Relaxed crystal structures

UIrSi3 (I4mm), relaxed in r2SCAN:
{"group": "I4mm", "cell": {"a": 4.18, "c": 9.813}, "sites": [["U", "2a", 0, 0, 0], ["Ir", "2a", 0, 0, 0.3444], ["Si", "2a", 0, 0, 0.5837], ["Si", "4b", 0, 0.5, 0.2321]]}

ThCoSi3 (I4mm), relaxed in r2SCAN:
{"group": "I4mm", "cell": {"a": 4.156, "c": 9.451}, "sites": [["Th", "2a", 0, 0, 0], ["Co", "2a", 0, 0, 0.3395], ["Si", "2a", 0, 0, 0.5796], ["Si", "4b", 0, 0.5, 0.2412]]}

ThOsSi3 (I4mm), relaxed in r2SCAN:
{"group": "I4mm", "cell": {"a": 4.241, "c": 9.962}, "sites": [["Th", "2a", 0, 0, 0], ["Os", "2a", 0, 0, 0.3388], ["Si", "2a", 0, 0, 0.575], ["Si", "4b", 0, 0.5, 0.2311]]}

PaCoSi3 (I4mm), relaxed in r2SCAN:
{"group": "I4mm", "cell": {"a": 4.053, "c": 9.329}, "sites": [["Pa", "2a", 0, 0, 0], ["Co", "2a", 0, 0, 0.3393], ["Si", "2a", 0, 0, 0.5781], ["Si", "4b", 0, 0.5, 0.2406]]}

PaCoSi3H (I4mm), relaxed in r2SCAN:
{"group": "I4mm", "cell": {"a": 4.067, "c": 9.527}, "sites": [["Pa", "2a", 0, 0, 0], ["Co", "2a", 0, 0, 0.3289], ["Si", "2a", 0, 0, 0.5605], ["Si", "4b", 0, 0.5, 0.2344], ["H", "2a", 0, 0, 0.777]]}

LuIrSi3 (I4mm), relaxed in r2SCAN:
{"group": "I4mm", "cell": {"a": 4.122, "c": 9.775}, "sites": [["Lu", "2a", 0, 0, 0], ["Ir", "2a", 0, 0, 0.3462], ["Si", "2a", 0, 0, 0.5817], ["Si", "4b", 0, 0.5, 0.231]]}

LuCoSi3 (I4mm), relaxed in r2SCAN:
{"group": "I4mm", "cell": {"a": 3.981, "c": 9.438}, "sites": [["Lu", "2a", 0, 0, 0], ["Co", "2a", 0, 0, 0.3451], ["Si", "2a", 0, 0, 0.5746], ["Si", "4b", 0, 0.5, 0.2418]]}

LuNiSi3 (I4mm), relaxed in r2SCAN:
{"group": "I4mm", "cell": {"a": 4.058, "c": 9.233}, "sites": [["Lu", "2a", 0, 0, 0], ["Ni", "2a", 0, 0, 0.3504], ["Si", "2a", 0, 0, 0.5888], ["Si", "4b", 0, 0.5, 0.2416]]}

PuNiSi3 (I4mm), relaxed in r2SCAN:
{"group": "I4mm", "cell": {"a": 4.093, "c": 9.353}, "sites": [["Pu", "2a", 0, 0, 0], ["Ni", "2a", 0, 0, 0.3447], ["Si", "2a", 0, 0, 0.5841], ["Si", "4b", 0, 0.5, 0.2415]]}

CmNiSi3 (I4mm), relaxed in r2SCAN:
{"group": "I4mm", "cell": {"a": 4.135, "c": 9.322}, "sites": [["Cm", "2a", 0, 0, 0], ["Ni", "2a", 0, 0, 0.3473], ["Si", "2a", 0, 0, 0.5894], ["Si", "4b", 0, 0.5, 0.2418]]}

PuNiSi3 (P2/m), relaxed in r2SCAN:
{"group": "P2/m", "cell": {"a": 3.965, "b": 3.96, "c": 10.675, "beta": 100.45}, "sites": [["Pu", "2m", 0.1753, 0, 0.3381], ["Ni", "2n", 0.4074, 0.5, 0.7815], ["Si", "2m", 0.4122, 0, 0.8881], ["Si", "2n", 0.0452, 0.5, 0.1122], ["Si", "2n", 0.28, 0.5, 0.5644]]}
